Relaxed crystal structures

BPO4 (F-43m), relaxed in r2SCAN:
{"group": "F-43m", "cell": {"a": 6.827}, "sites": [["B", "4a", 0, 0, 0], ["P", "4c", 0.25, 0.25, 0.25], ["O", "16e", 0.1224, 0.1224, 0.1224]]}

BeSO4 (F-43m), relaxed in r2SCAN:
{"group": "F-43m", "cell": {"a": 7.074}, "sites": [["Be", "4a", 0, 0, 0], ["S", "4c", 0.25, 0.25, 0.25], ["O", "16e", 0.1311, 0.1311, 0.1311]]}

LiClO4 (P-43m), relaxed in r2SCAN:
{"group": "P-43m", "cell": {"a": 4.069}, "sites": [["Li", "1a", 0, 0, 0], ["Cl", "1b", 0.5, 0.5, 0.5], ["O", "4e", 0.2956, 0.2956, 0.2956]]}

NaClO4 (P-43m), relaxed in r2SCAN:
{"group": "P-43m", "cell": {"a": 4.336}, "sites": [["Na", "1a", 0, 0, 0], ["Cl", "1b", 0.5, 0.5, 0.5], ["O", "4e", 0.3081, 0.3081, 0.3081]]}
